Relaxed structures from a DFT study of these cases, among others:
- the reaction HfI3* + F* + SiI4(g) → HfI4* + SiFI3(g) at a top Hf atom (originally bonded to 6 F) on HfF4(100)
- the etch reaction HfF4(s) + 4 HI(g) → HfI4(g) + 4 HF(g) of bulk HfF4 (C2/c)
- the reaction Hf* + 4 F* + 4 SiI4(g) → Hf vacancy + HfI4(g) + 4 SiFI3(g) at a top Hf atom (originally bonded to 6 F) on HfF4(100)
- the reaction HfI3* + F* + HI(g) → HfI4* + HF(g) at a top Hf atom (originally bonded to 6 F) on HfF4(100)
- a top Hf atom (originally bonded to 6 F) carrying 3 I (the surface has 3 F fewer) on HfF4(100)
- a top Hf atom (originally bonded to 6 F) carrying 4 I (the surface has 4 F fewer) on HfF4(100)
- the reaction Hf* + 4 F* + 4 HI(g) → Hf vacancy + HfI4(g) + 4 HF(g) at a top Hf atom (originally bonded to 6 F) on HfF4(100)
- the reaction HfI4* → Hf vacancy + HfI4(g) at a top Hf atom (originally bonded to 6 F) on HfF4(100)

They can include metastable forms and reference structures, such as a clean host or a free molecule. Learned potentials proposed many of the starting structures, and made any amorphous part.

A slab (F124Hf32I4), relaxed in r2SCAN+rVV10 with the first 54 atoms held:
160
Lattice="12.5099 0 0 -3.1301 12.1119 0 0 0 32.5" pbc="T T F"
F 6.862 3.337 6
F -0.847 4.198 6.009
F -0.958 9.393 6
F 3.844 10.254 6.009
F 12.185 1.041 6.611
F 3.534 3.062 6.595
F 4.365 7.097 6.611
F 8.224 9.118 6.595
F 9.27 5.714 6.898
F 1.45 11.769 6.898
F 7.005 0.626 7.086
F -0.815 6.682 7.086
F 9.272 3.13 7.294
F 1.452 9.186 7.294
Hf 7.364 2.529 7.61
Hf 10.753 4.718 7.566
Hf -0.456 8.585 7.61
Hf 2.933 10.774 7.566
F 1.586 2.205 8.095
F 6.276 8.261 8.095
F 4.196 5.037 8.199
F 8.885 11.093 8.199
F 5.468 2.561 8.308
F 10.158 8.617 8.308
F 11.482 2.902 8.389
F 3.661 8.958 8.389
Hf -0.117 1.059 8.47
Hf 3.429 3.119 8.461
Hf 4.573 7.115 8.47
Hf 8.118 9.175 8.461
F 7.421 4.031 8.985
F -0.319 5.206 9.028
F -0.399 10.087 8.985
F 4.371 11.262 9.028
F 1.973 4.347 9.243
F 6.662 10.404 9.243
F 10.512 0.708 9.254
F 3.602 1.217 9.28
F 8.157 1.512 9.276
F 6.129 6.044 9.302
F 2.691 6.764 9.254
F 8.292 7.274 9.28
F 0.337 7.568 9.277
F -1.691 12.1 9.302
F 9.638 5.04 9.384
F 1.818 11.096 9.384
F 0.243 1.979 10.409
F 4.248 3.604 10.396
Hf 7.881 5.522 10.368
Hf 1.084 5.927 10.354
F 4.932 8.034 10.41
F 8.938 9.661 10.396
Hf 0.06 11.578 10.368
Hf 5.774 11.983 10.354
F 7.156 0.263 11.414
F 6.278 4.606 11.427
F 2.769 5.396 11.433
F -0.638 6.38 11.423
F 9.418 6.453 11.425
F 0.842 9.943 11.423
F 5.296 10.244 11.428
F -1.537 10.652 11.415
F 7.448 11.448 11.438
F 4.648 0.41 11.509
F 2.284 0.931 11.507
F 9.467 1.527 11.495
F 8.654 3.947 11.501
F 0.595 4.203 11.458
F 6.987 6.977 11.525
F 1.61 7.555 11.541
F -0.001 0.375 12.335
Hf 0.915 2.277 12.331
Hf 4.391 4.444 12.323
F 4.682 6.455 12.329
Hf 5.592 8.334 12.33
Hf 9.056 10.468 12.315
F 2.786 3.098 12.361
F 7.462 9.13 12.375
F 5.162 2.607 12.734
F 3.59 8.618 12.723
F 9.849 8.596 12.745
F 11.441 2.536 12.766
F 7.551 2.048 12.968
F 2.524 10.81 13.011
Hf 5.944 0.735 13.1
Hf 9.425 2.852 13.137
F 10.382 4.714 13.071
Hf 10.667 6.735 13.097
Hf 1.601 8.942 13.116
F -0.262 8.123 13.175
F 8.677 6.394 13.734
F -0.157 5.776 13.942
F 5.516 9.735 13.889
F 0.242 10.343 13.874
F -2.173 10.787 13.898
F 9.664 0.937 14.006
F 1.64 1.204 13.984
F 0.965 3.616 13.962
F 3.215 4.897 14.032
F 5.717 4.872 13.977
F 6.251 7.321 14.044
F 7.819 10.909 14.023
F 4.092 0.545 14.077
F 8.067 4.051 14.131
F 1.967 7.049 14.078
F 4.347 11.875 14.071
F 6.126 1.707 14.946
F 10.203 3.145 15.045
Hf 1.473 5.276 15.114
Hf 7.246 5.77 15.083
F -1.786 7.376 15.059
F 2.248 9.325 15.052
Hf 6.056 11.314 15.105
Hf -0.731 11.714 15.057
F 8.19 7.603 15.692
F -1.092 9.843 15.996
F -2.502 12.054 16.049
F -0.149 4.377 16.13
F 6.681 9.598 16.108
F 8.306 0.801 16.2
F 2.331 3.694 16.176
F 6.633 4.102 16.249
F 8.945 5.235 16.158
F 0.566 6.84 16.189
F 4.419 10.478 16.218
F 0.906 11.25 16.238
F 2.771 1.168 16.371
F 7.448 11.975 16.444
F 2.846 6.032 16.637
F 6.283 6.704 16.662
Hf 6.847 2.119 16.875
F 6.041 0.202 17.048
F 4.77 2.53 17.004
Hf 10.482 4.03 16.986
Hf -0.927 8.021 16.993
Hf 2.525 10.278 16.971
F 11.344 2.163 17.201
F 8.696 2.983 17.215
F 10.922 6.073 17.285
F 3.323 8.361 17.292
F 9.674 8.667 17.306
F 0.88 9.021 17.342
Hf 7.652 8.357 17.49
Hf 12.067 0.178 17.898
Hf 2.903 2.556 17.873
F 1.082 1.658 18.147
F 8.028 10.271 18.184
F 8.249 6.88 18.517
F -2.108 11.236 18.514
Hf 3.288 6.759 18.553
F 6.765 2.057 18.752
F 2.634 10.475 18.831
F 10.45 4.044 18.861
F -0.862 7.969 18.868
I 1.289 4.623 19.172
F 3.555 1.492 19.269
I 4.972 4.685 19.256
F 11.187 0.629 19.496
I 5.536 8.516 19.474
I 2.022 7.878 20.637

A slab (F124Hf32I4), relaxed in r2SCAN+rVV10 with the first 54 atoms held:
160
Lattice="12.5099 0 0 -3.1301 12.1119 0 0 0 32.5" pbc="T T F"
F 6.862 3.337 6
F -0.847 4.198 6.009
F -0.958 9.393 6
F 3.844 10.254 6.009
F 12.185 1.041 6.611
F 3.534 3.062 6.595
F 4.365 7.097 6.611
F 8.224 9.118 6.595
F 9.27 5.714 6.898
F 1.45 11.769 6.898
F 7.005 0.626 7.086
F -0.815 6.682 7.086
F 9.272 3.13 7.294
F 1.452 9.186 7.294
Hf 7.364 2.529 7.61
Hf 10.753 4.718 7.566
Hf -0.456 8.585 7.61
Hf 2.933 10.774 7.566
F 1.586 2.205 8.095
F 6.276 8.261 8.095
F 4.196 5.037 8.199
F 8.885 11.093 8.199
F 5.468 2.561 8.308
F 10.158 8.617 8.308
F 11.482 2.902 8.389
F 3.661 8.958 8.389
Hf -0.117 1.059 8.47
Hf 3.429 3.119 8.461
Hf 4.573 7.115 8.47
Hf 8.118 9.175 8.461
F 7.421 4.031 8.985
F -0.319 5.206 9.028
F -0.399 10.087 8.985
F 4.371 11.262 9.028
F 1.973 4.347 9.243
F 6.662 10.404 9.243
F 10.512 0.708 9.254
F 3.602 1.217 9.28
F 8.157 1.512 9.276
F 6.129 6.044 9.302
F 2.691 6.764 9.254
F 8.292 7.274 9.28
F 0.337 7.568 9.277
F -1.691 12.1 9.302
F 9.638 5.04 9.384
F 1.818 11.096 9.384
F 0.243 1.979 10.409
F 4.248 3.604 10.396
Hf 7.881 5.522 10.368
Hf 1.084 5.927 10.354
F 4.932 8.034 10.41
F 8.938 9.661 10.396
Hf 0.06 11.578 10.368
Hf 5.774 11.983 10.354
F 8.682 3.89 11.409
F 6.291 4.589 11.401
F 2.775 5.389 11.416
F -0.681 6.367 11.367
F -1.535 10.669 11.408
F 7.462 11.458 11.428
F 7.174 0.329 11.451
F 4.668 0.38 11.508
F 2.293 0.945 11.492
F 9.429 1.513 11.521
F 0.611 4.204 11.482
F 9.341 6.448 11.508
F 6.974 6.979 11.51
F 0.841 9.966 11.475
F 5.293 10.261 11.456
F 1.638 7.544 11.555
F 0 0.386 12.347
Hf 0.915 2.257 12.325
Hf 4.397 4.426 12.305
F 4.688 6.446 12.327
Hf 5.611 8.328 12.34
Hf 9.071 10.484 12.315
F 2.784 3.094 12.397
F 7.479 9.137 12.352
F 5.171 2.554 12.725
F 3.615 8.614 12.747
F 9.877 8.641 12.718
F 11.43 2.562 12.751
F 10.38 4.751 13.048
F -0.248 8.125 13.041
F 2.528 10.802 13.049
Hf 5.958 0.708 13.144
Hf 9.409 2.888 13.111
Hf 10.647 6.78 13.085
Hf 1.627 8.94 13.142
F 7.547 2.074 13.204
F 8.085 4.335 13.817
F -0.16 5.771 13.814
F 5.651 4.749 13.897
F -2.085 10.805 13.902
F 4.011 0.478 13.968
F 9.744 0.949 13.998
F 1.654 1.206 13.982
F 0.917 3.549 13.989
F 3.136 4.952 13.985
F 6.328 7.265 13.999
F 5.612 9.681 13.951
F 7.894 10.905 14.018
F 4.444 11.829 14.011
F 8.842 6.652 14.056
F 1.909 7.089 14.142
F 0.287 10.194 14.075
F 10.007 3.2 15.047
Hf 1.366 5.257 14.984
F -1.525 7.478 15.036
F 6.001 1.381 15.102
Hf 7.132 5.682 15.11
F 2.435 9.315 15.074
Hf 6.137 11.34 15.109
Hf -0.666 11.73 15.096
F 6.891 3.707 15.911
F 0.698 0.08 16.03
F -0.246 4.375 16.037
F 8.363 0.81 16.181
F 2.384 4.028 16.241
F 5.591 5.821 16.234
F 6.87 9.733 16.196
F -1.084 9.985 16.212
F 4.51 10.487 16.247
F 1.066 11.314 16.216
F 2.872 1.291 16.349
F 8.847 5.179 16.262
F 0.725 6.647 16.331
F 7.657 7.315 16.305
F 7.524 12.076 16.429
Hf 6.916 2.019 16.986
F 11.339 2.232 17.036
Hf 10.434 4.073 16.989
Hf -0.858 8.028 16.977
Hf 2.609 10.214 17.032
F 4.879 2.723 17.131
F 9.656 8.498 17.082
F 0.984 8.912 17.117
F 6.204 0.127 17.336
F 10.915 6.112 17.261
F 8.765 2.914 17.427
Hf 12.186 0.478 17.845
Hf 2.986 2.704 17.829
F 3.504 8.478 17.789
Hf 7.723 8.701 17.817
F 1.05 2.239 18.013
F 5.95 7.659 18.072
F 8.591 10.547 18.087
F -1.805 11.937 18.568
F 6.747 2.228 18.847
F 10.726 4.07 18.841
F -0.854 8.127 18.844
F 2.138 10.479 18.833
I 2.666 5.27 19.115
F 8.418 7.789 19.304
F 11.167 0.812 19.396
F 3.512 1.822 19.379
Hf 4.455 7.723 19.545
I 5.834 10.234 19.698
I 6.033 6.15 21.047
I 2.652 8.495 21.368

A slab (F124Hf32I4), relaxed in r2SCAN+rVV10 with the first 54 atoms held:
160
Lattice="12.5099 0 0 -3.1301 12.1119 0 0 0 32.5" pbc="T T F"
F 6.862 3.337 6
F -0.847 4.198 6.009
F -0.958 9.393 6
F 3.844 10.254 6.009
F 12.185 1.041 6.611
F 3.534 3.062 6.595
F 4.365 7.097 6.611
F 8.224 9.118 6.595
F 9.27 5.714 6.898
F 1.45 11.769 6.898
F 7.005 0.626 7.086
F -0.815 6.682 7.086
F 9.272 3.13 7.294
F 1.452 9.186 7.294
Hf 7.364 2.529 7.61
Hf 10.753 4.718 7.566
Hf -0.456 8.585 7.61
Hf 2.933 10.774 7.566
F 1.586 2.205 8.095
F 6.276 8.261 8.095
F 4.196 5.037 8.199
F 8.885 11.093 8.199
F 5.468 2.561 8.308
F 10.158 8.617 8.308
F 11.482 2.902 8.389
F 3.661 8.958 8.389
Hf -0.117 1.059 8.47
Hf 3.429 3.119 8.461
Hf 4.573 7.115 8.47
Hf 8.118 9.175 8.461
F 7.421 4.031 8.985
F -0.319 5.206 9.028
F -0.399 10.087 8.985
F 4.371 11.262 9.028
F 1.973 4.347 9.243
F 6.662 10.404 9.243
F 10.512 0.708 9.254
F 3.602 1.217 9.28
F 8.157 1.512 9.276
F 6.129 6.044 9.302
F 2.691 6.764 9.254
F 8.292 7.274 9.28
F 0.337 7.568 9.277
F -1.691 12.1 9.302
F 9.638 5.04 9.384
F 1.818 11.096 9.384
F 0.243 1.979 10.409
F 4.248 3.604 10.396
Hf 7.881 5.522 10.368
Hf 1.084 5.927 10.354
F 4.932 8.034 10.41
F 8.938 9.661 10.396
Hf 0.06 11.578 10.368
Hf 5.774 11.983 10.354
F 7.169 0.325 11.411
F 6.285 4.59 11.425
F 2.767 5.386 11.434
F -0.665 6.377 11.404
F 0.849 9.935 11.416
F -1.523 10.655 11.437
F 7.44 11.436 11.422
F 4.677 0.404 11.469
F 2.288 0.93 11.513
F 9.45 1.526 11.505
F 8.678 3.922 11.456
F 0.599 4.207 11.472
F 9.353 6.438 11.516
F 6.967 6.961 11.524
F 1.631 7.542 11.538
F 5.281 10.255 11.452
F -0.023 0.374 12.282
Hf 0.904 2.272 12.334
Hf 4.385 4.426 12.318
F 4.682 6.442 12.339
Hf 5.602 8.335 12.333
F 7.478 9.111 12.333
Hf 9.062 10.472 12.302
F 2.779 3.083 12.376
F 5.167 2.582 12.744
F 3.612 8.611 12.735
F 9.884 8.621 12.742
F 11.433 2.577 12.763
F 2.548 10.801 12.981
Hf 5.964 0.711 13.101
F 7.545 2.091 13.091
Hf 9.414 2.877 13.126
F 10.36 4.754 13.106
Hf 10.671 6.753 13.116
F -0.241 8.103 13.132
Hf 1.62 8.931 13.101
F 4.042 0.489 13.909
F -0.114 5.764 13.899
F 5.602 9.683 13.942
F 0.234 10.289 13.871
F 9.723 0.978 13.978
F 1.522 1.147 13.976
F 0.964 3.575 14.01
F 8.052 4.255 13.963
F 5.659 4.804 13.957
F 3.188 4.866 14.046
F 8.713 6.617 14.001
F 6.279 7.292 14.028
F -2.208 10.81 13.957
F 7.839 10.9 13.952
F 4.455 11.864 13.97
F 1.973 7.063 14.116
F 6.083 1.492 15.033
F 2.296 9.372 14.998
Hf -0.691 11.707 15.02
F 10.055 3.211 15.058
Hf 1.47 5.26 15.125
Hf 7.133 5.73 15.094
F -1.667 7.372 15.057
Hf 6.149 11.344 15.098
F 2.95 1.359 15.939
F -1.021 9.872 16.016
F 6.728 3.959 16.135
F -0.227 4.457 16.119
F 4.474 10.559 16.131
F 10.784 0.018 16.215
F 8.394 0.824 16.198
F 8.885 5.274 16.194
F 0.592 6.775 16.246
F 6.881 9.767 16.235
F 1.02 11.321 16.165
F 2.207 3.719 16.341
F 5.369 6.191 16.275
F 7.539 7.339 16.339
F -2.192 12.065 16.42
F 2.896 5.964 16.637
Hf 6.921 2.061 16.944
F 9.636 8.524 16.939
Hf 2.597 10.264 16.931
F 4.882 2.586 17.05
Hf 10.432 4.139 16.985
Hf -0.864 8.052 16.958
F 3.593 8.377 16.962
F 11.346 2.316 17.058
F 6.157 0.163 17.245
F 0.984 8.984 17.179
F 8.727 3.004 17.331
F 10.889 6.161 17.379
Hf 2.973 2.307 17.722
Hf 11.977 0.523 17.943
Hf 7.821 8.682 17.876
Hf 4.189 6.752 18.007
F 8.519 10.573 18.024
F 1.02 2.064 18.054
F 3.347 0.64 18.504
F 6.771 2.164 18.812
F -0.953 8.323 18.806
F 2.462 10.33 18.798
F 10.345 0.714 18.881
F 10.606 4.079 18.855
I 6.715 5.957 19.128
I 5.469 9.435 19.247
F 8.804 8.334 19.436
F 0.483 0.085 19.478
I 3.643 4.014 19.749
I 2.279 7.315 19.86

A slab (F124Hf32I4), relaxed in r2SCAN+rVV10 with the first 54 atoms held:
160
Lattice="12.5099 0 0 -3.1301 12.1119 0 0 0 32.5" pbc="T T F"
F 6.862 3.337 6
F -0.847 4.198 6.009
F -0.958 9.393 6
F 3.844 10.254 6.009
F 12.185 1.041 6.611
F 3.534 3.062 6.595
F 4.365 7.097 6.611
F 8.224 9.118 6.595
F 9.27 5.714 6.898
F 1.45 11.769 6.898
F 7.005 0.626 7.086
F -0.815 6.682 7.086
F 9.272 3.13 7.294
F 1.452 9.186 7.294
Hf 7.364 2.529 7.61
Hf 10.753 4.718 7.566
Hf -0.456 8.585 7.61
Hf 2.933 10.774 7.566
F 1.586 2.205 8.095
F 6.276 8.261 8.095
F 4.196 5.037 8.199
F 8.885 11.093 8.199
F 5.468 2.561 8.308
F 10.158 8.617 8.308
F 11.482 2.902 8.389
F 3.661 8.958 8.389
Hf -0.117 1.059 8.47
Hf 3.429 3.119 8.461
Hf 4.573 7.115 8.47
Hf 8.118 9.175 8.461
F 7.421 4.031 8.985
F -0.319 5.206 9.028
F -0.399 10.087 8.985
F 4.371 11.262 9.028
F 1.973 4.347 9.243
F 6.662 10.404 9.243
F 10.512 0.708 9.254
F 3.602 1.217 9.28
F 8.157 1.512 9.276
F 6.129 6.044 9.302
F 2.691 6.764 9.254
F 8.292 7.274 9.28
F 0.337 7.568 9.277
F -1.691 12.1 9.302
F 9.638 5.04 9.384
F 1.818 11.096 9.384
F 0.243 1.979 10.409
F 4.248 3.604 10.396
Hf 7.881 5.522 10.368
Hf 1.084 5.927 10.354
F 4.932 8.034 10.41
F 8.938 9.661 10.396
Hf 0.06 11.578 10.368
Hf 5.774 11.983 10.354
F 7.157 0.307 11.411
F 8.661 3.899 11.443
F 6.283 4.606 11.409
F 2.767 5.395 11.432
F -0.647 6.366 11.437
F 0.866 9.954 11.436
F -1.527 10.654 11.406
F 7.46 11.454 11.43
F 4.666 0.372 11.507
F 2.289 0.934 11.509
F 9.445 1.505 11.525
F 0.601 4.201 11.452
F 9.352 6.439 11.512
F 6.976 6.985 11.503
F 1.63 7.564 11.521
F 5.296 10.259 11.462
F 0.004 0.386 12.338
Hf 0.912 2.285 12.328
Hf 4.386 4.426 12.317
F 4.683 6.446 12.343
Hf 5.607 8.322 12.337
Hf 9.074 10.479 12.304
F 2.787 3.091 12.375
F 7.475 9.138 12.357
F 5.186 2.566 12.705
F 11.437 2.558 12.749
F 3.609 8.624 12.748
F 9.872 8.623 12.705
F 10.372 4.741 13.027
Hf 5.968 0.709 13.108
F 7.563 2.054 13.108
Hf 9.428 2.878 13.123
Hf 10.643 6.763 13.135
F -0.252 8.111 13.127
Hf 1.604 8.925 13.115
F 2.534 10.804 13.098
F 5.682 4.75 13.91
F 0.252 10.31 13.893
F -2.135 10.814 13.891
F 4.028 0.576 13.971
F 9.747 0.973 14.05
F 1.625 1.259 13.996
F 0.924 3.656 13.951
F 8.089 4.209 13.959
F 3.191 4.889 14.031
F -0.252 5.797 14.047
F 8.771 6.571 14.03
F 1.926 7.004 14.034
F 6.336 7.267 13.993
F 5.608 9.654 13.961
F 7.867 10.901 14.021
F 4.493 11.832 13.951
F 6.102 1.422 15.038
F 10.15 3.23 15.037
F -1.739 7.599 15.046
Hf -0.68 11.765 15.031
Hf 1.456 5.278 15.118
Hf 7.109 5.672 15.115
F 2.247 9.222 15.068
Hf 6.13 11.311 15.088
F 0.674 0.041 16.014
F 6.747 3.812 16.075
F -1.001 9.992 16.074
F 4.441 10.442 16.148
F 1.088 11.292 16.1
F 8.354 0.719 16.213
F 2.333 3.668 16.159
F -0.144 4.422 16.191
F 5.56 6.037 16.232
F 0.561 6.892 16.199
F 6.81 9.695 16.248
F 8.83 5.165 16.253
F 7.642 7.315 16.333
F 2.871 1.147 16.403
F 7.531 12.029 16.438
F 2.774 5.997 16.652
Hf 6.92 1.998 16.949
Hf -0.925 8.111 16.945
F 4.861 2.484 17.048
Hf 10.454 4.093 16.982
F 9.618 8.842 17.013
Hf 2.576 10.227 16.952
F 11.37 2.253 17.15
F 10.853 6.173 17.198
F 6.143 0.121 17.256
F 8.772 2.881 17.292
F 3.366 8.303 17.269
F 0.893 9.049 17.368
Hf 7.774 8.654 17.806
Hf 12.139 0.351 17.866
Hf 2.992 2.595 17.859
F 1.131 1.792 18.065
F 8.098 10.532 18.407
Hf 3.3 6.704 18.526
F -2.035 11.384 18.465
F 6.826 2.095 18.827
F -1.07 8.141 18.815
F 2.691 10.343 18.825
F 10.478 4.159 18.856
F 8.561 7.411 18.983
I 1.349 4.61 19.206
F 3.53 1.52 19.296
I 5.033 4.683 19.271
F 11.331 0.88 19.485
I 5.515 8.53 19.526
I 2.007 7.857 20.591

A slab (F124Hf32I4), relaxed in r2SCAN+rVV10 with the first 54 atoms held:
160
Lattice="12.5099 0 0 -3.1301 12.1119 0 0 0 32.5" pbc="T T F"
F 6.862 3.337 6
F -0.847 4.198 6.009
F -0.958 9.393 6
F 3.844 10.254 6.009
F 12.185 1.041 6.611
F 3.534 3.062 6.595
F 4.365 7.097 6.611
F 8.224 9.118 6.595
F 9.27 5.714 6.898
F 1.45 11.769 6.898
F 7.005 0.626 7.086
F -0.815 6.682 7.086
F 9.272 3.13 7.294
F 1.452 9.186 7.294
Hf 7.364 2.529 7.61
Hf 10.753 4.718 7.566
Hf -0.456 8.585 7.61
Hf 2.933 10.774 7.566
F 1.586 2.205 8.095
F 6.276 8.261 8.095
F 4.196 5.037 8.199
F 8.885 11.093 8.199
F 5.468 2.561 8.308
F 10.158 8.617 8.308
F 11.482 2.902 8.389
F 3.661 8.958 8.389
Hf -0.117 1.059 8.47
Hf 3.429 3.119 8.461
Hf 4.573 7.115 8.47
Hf 8.118 9.175 8.461
F 7.421 4.031 8.985
F -0.319 5.206 9.028
F -0.399 10.087 8.985
F 4.371 11.262 9.028
F 1.973 4.347 9.243
F 6.662 10.404 9.243
F 10.512 0.708 9.254
F 3.602 1.217 9.28
F 8.157 1.512 9.276
F 6.129 6.044 9.302
F 2.691 6.764 9.254
F 8.292 7.274 9.28
F 0.337 7.568 9.277
F -1.691 12.1 9.302
F 9.638 5.04 9.384
F 1.818 11.096 9.384
F 0.243 1.979 10.409
F 4.248 3.604 10.396
Hf 7.881 5.522 10.368
Hf 1.084 5.927 10.354
F 4.932 8.034 10.41
F 8.938 9.661 10.396
Hf 0.06 11.578 10.368
Hf 5.774 11.983 10.354
F 7.183 0.281 11.448
F 6.299 4.596 11.42
F 2.796 5.409 11.391
F -0.691 6.387 11.372
F 0.834 9.95 11.445
F 5.291 10.24 11.442
F -1.544 10.662 11.419
F 7.441 11.438 11.433
F 4.651 0.402 11.523
F 2.275 0.927 11.481
F 9.48 1.526 11.485
F 8.702 3.925 11.461
F 0.603 4.22 11.477
F 9.347 6.418 11.53
F 6.971 6.976 11.527
F 1.604 7.541 11.563
F -0.031 0.388 12.33
Hf 0.915 2.266 12.326
F 2.776 3.081 12.305
Hf 4.384 4.428 12.288
Hf 5.591 8.343 12.337
Hf 9.055 10.476 12.325
F 4.699 6.448 12.364
F 7.463 9.127 12.377
F 5.16 2.587 12.697
F 3.602 8.609 12.739
F 9.862 8.605 12.738
F 11.435 2.581 12.768
F 7.565 2.059 13.023
F 2.555 10.808 12.975
Hf 5.95 0.735 13.138
Hf 9.428 2.844 13.117
Hf 10.698 6.757 13.093
F -0.263 8.153 13.119
Hf 1.621 8.963 13.149
F 10.348 4.757 13.183
F -0.054 5.77 13.781
F 1.664 1.152 13.911
F 8.039 4.213 13.931
F 3.127 4.848 13.924
F 5.669 4.79 13.944
F 5.537 9.729 13.936
F 0.266 10.316 13.949
F -2.165 10.788 13.907
F 9.66 0.893 13.961
F 0.974 3.533 14.009
F 8.72 6.647 14.001
F 7.838 10.913 14.018
F 4.138 0.505 14.095
F 1.933 7.126 14.121
F 6.312 7.315 14.056
F 4.31 11.874 14.167
F 6.118 1.799 14.967
Hf 7.191 5.701 15.011
F 9.985 3.096 15.062
Hf 1.455 5.264 15.075
F -1.598 7.312 15.055
F 2.335 9.433 15.091
Hf -0.729 11.726 15.085
Hf 6.079 11.323 15.151
F -0.327 4.459 15.958
F -1.135 9.836 16.033
F 2.774 1.338 16.144
F 8.984 5.265 16.083
F 6.914 9.644 16.117
F -2.469 12.101 16.091
F 8.357 0.895 16.202
F 6.729 4.125 16.24
F 0.666 6.705 16.301
F 0.82 11.291 16.338
F 2.108 3.89 16.436
F 4.53 10.526 16.352
I 4.138 6.296 16.46
F 7.475 12.038 16.456
F 7.289 7.02 16.576
F 9.514 8.416 16.832
F 6.055 0.245 16.936
Hf 6.877 2.142 16.924
F 11.345 2.242 17.03
Hf 10.452 4.087 16.977
Hf -0.879 8.022 16.97
F 4.856 2.72 17.141
Hf 2.508 10.348 17.068
F 0.945 8.947 17.229
F 8.691 3.065 17.369
F 10.918 6.135 17.401
Hf 7.758 8.644 17.788
Hf 12.075 0.425 17.909
Hf 2.968 2.467 17.897
F 3.479 8.855 18.006
F 1.009 1.95 18.14
F 8.13 10.518 18.311
F 5.881 8.445 18.419
F -2.095 11.558 18.615
F -1.222 8.461 18.749
F 6.798 1.937 18.783
F 10.695 4.038 18.833
F 2.092 10.816 18.828
F 3.558 0.985 18.87
F 2.969 3.803 19.214
F 8.433 7.766 19.295
F 11.049 0.88 19.413
Hf 4.186 7.433 19.361
I 1.64 6.647 19.837
I 5.862 5.383 19.969
I 4.525 9.105 21.425

A slab (F124Hf32I4), relaxed in r2SCAN+rVV10 with the first 54 atoms held:
160
Lattice="12.5099 0 0 -3.1301 12.1119 0 0 0 32.5" pbc="T T F"
F 6.862 3.337 6
F -0.847 4.198 6.009
F -0.958 9.393 6
F 3.844 10.254 6.009
F 12.185 1.041 6.611
F 3.534 3.062 6.595
F 4.365 7.097 6.611
F 8.224 9.118 6.595
F 9.27 5.714 6.898
F 1.45 11.769 6.898
F 7.005 0.626 7.086
F -0.815 6.682 7.086
F 9.272 3.13 7.294
F 1.452 9.186 7.294
Hf 7.364 2.529 7.61
Hf 10.753 4.718 7.566
Hf -0.456 8.585 7.61
Hf 2.933 10.774 7.566
F 1.586 2.205 8.095
F 6.276 8.261 8.095
F 4.196 5.037 8.199
F 8.885 11.093 8.199
F 5.468 2.561 8.308
F 10.158 8.617 8.308
F 11.482 2.902 8.389
F 3.661 8.958 8.389
Hf -0.117 1.059 8.47
Hf 3.429 3.119 8.461
Hf 4.573 7.115 8.47
Hf 8.118 9.175 8.461
F 7.421 4.031 8.985
F -0.319 5.206 9.028
F -0.399 10.087 8.985
F 4.371 11.262 9.028
F 1.973 4.347 9.243
F 6.662 10.404 9.243
F 10.512 0.708 9.254
F 3.602 1.217 9.28
F 8.157 1.512 9.276
F 6.129 6.044 9.302
F 2.691 6.764 9.254
F 8.292 7.274 9.28
F 0.337 7.568 9.277
F -1.691 12.1 9.302
F 9.638 5.04 9.384
F 1.818 11.096 9.384
F 0.243 1.979 10.409
F 4.248 3.604 10.396
Hf 7.881 5.522 10.368
Hf 1.084 5.927 10.354
F 4.932 8.034 10.41
F 8.938 9.661 10.396
Hf 0.06 11.578 10.368
Hf 5.774 11.983 10.354
F 7.161 0.357 11.407
F 8.674 3.85 11.359
F 6.282 4.599 11.43
F 2.774 5.388 11.428
F -0.654 6.34 11.404
F 0.876 9.953 11.41
F -1.509 10.65 11.417
F 7.453 11.44 11.42
F 4.678 0.368 11.493
F 2.296 0.953 11.491
F 0.618 4.199 11.482
F 9.317 6.441 11.55
F 6.962 6.978 11.506
F 1.666 7.565 11.495
F 5.283 10.254 11.463
F 9.436 1.489 11.556
F 0.005 0.378 12.286
Hf 0.909 2.278 12.33
Hf 4.384 4.418 12.327
Hf 9.08 10.479 12.297
F 2.789 3.092 12.419
F 4.685 6.436 12.362
Hf 5.611 8.31 12.354
F 7.477 9.126 12.352
F 5.185 2.552 12.737
F 9.857 8.627 12.716
F 11.444 2.549 12.783
F 3.609 8.604 12.784
F 10.413 4.742 12.942
F -0.262 8.122 12.97
Hf 5.979 0.697 13.117
Hf 9.415 2.914 13.097
Hf 10.651 6.778 13.13
Hf 1.593 8.936 13.065
F 2.55 10.797 13.062
F 7.545 2.098 13.223
F 8.089 4.421 13.683
F 4.583 11.829 13.833
F 4.002 0.519 13.895
F 0.234 10.259 13.916
F -2.139 10.817 13.908
F 1.585 1.218 13.959
F 0.94 3.631 14.023
F 5.607 4.717 13.972
F 3.133 4.95 14.028
F -0.269 5.787 14.035
F 1.832 7.068 14.045
F 6.361 7.177 14.03
F 5.642 9.624 13.956
F 7.874 10.943 13.967
F 9.768 1.045 14.085
F 8.922 6.616 14.207
F 10.03 3.346 15.016
F -1.531 7.695 15.003
F 2.208 9.322 15.033
Hf 6.163 11.348 15.05
Hf -0.659 11.763 15.036
F 6.05 1.094 15.132
Hf 1.407 5.301 15.108
Hf 7.144 5.565 15.123
F 7.098 3.386 15.637
F 4.405 10.466 16.021
F 0.748 0.064 16.065
F 2.899 1.336 16.137
F -0.181 4.43 16.201
F 6.842 9.759 16.17
F -0.997 10.019 16.167
F 1.105 11.326 16.162
F 8.371 0.657 16.266
F 0.617 6.825 16.316
F 2.377 4.081 16.408
F 8.76 5.139 16.355
F 7.42 7.264 16.42
F 7.594 12.074 16.364
F 5.89 5.305 16.526
I 3.724 7.316 16.812
F 9.572 8.668 16.93
Hf 2.615 10.136 16.885
Hf 6.924 1.922 16.989
F 11.354 2.269 17.039
F 4.958 2.665 17.027
Hf 10.428 4.087 17.015
Hf -0.908 8.109 16.973
F 10.813 6.197 17.166
F 8.789 2.842 17.415
F 0.945 9.08 17.433
F 3.061 12.08 17.483
Hf 3.068 2.545 17.849
Hf 7.719 8.709 17.785
Hf 12.149 0.452 17.858
F 1.114 2.021 18.024
F 8.207 10.588 18.286
F 5.875 8.905 18.582
F -1.994 11.633 18.585
F 3.313 9.778 18.723
F 6.756 2.196 18.839
F -1.16 8.246 18.82
F 3.679 1.122 18.911
F 10.675 4.171 18.865
F 3.042 3.978 19.063
F 8.389 7.744 19.24
F 11.193 0.956 19.397
Hf 4.225 8.042 19.754
I 5.709 5.829 20.11
I 1.778 7.161 20.434
I 4.913 9.588 21.827
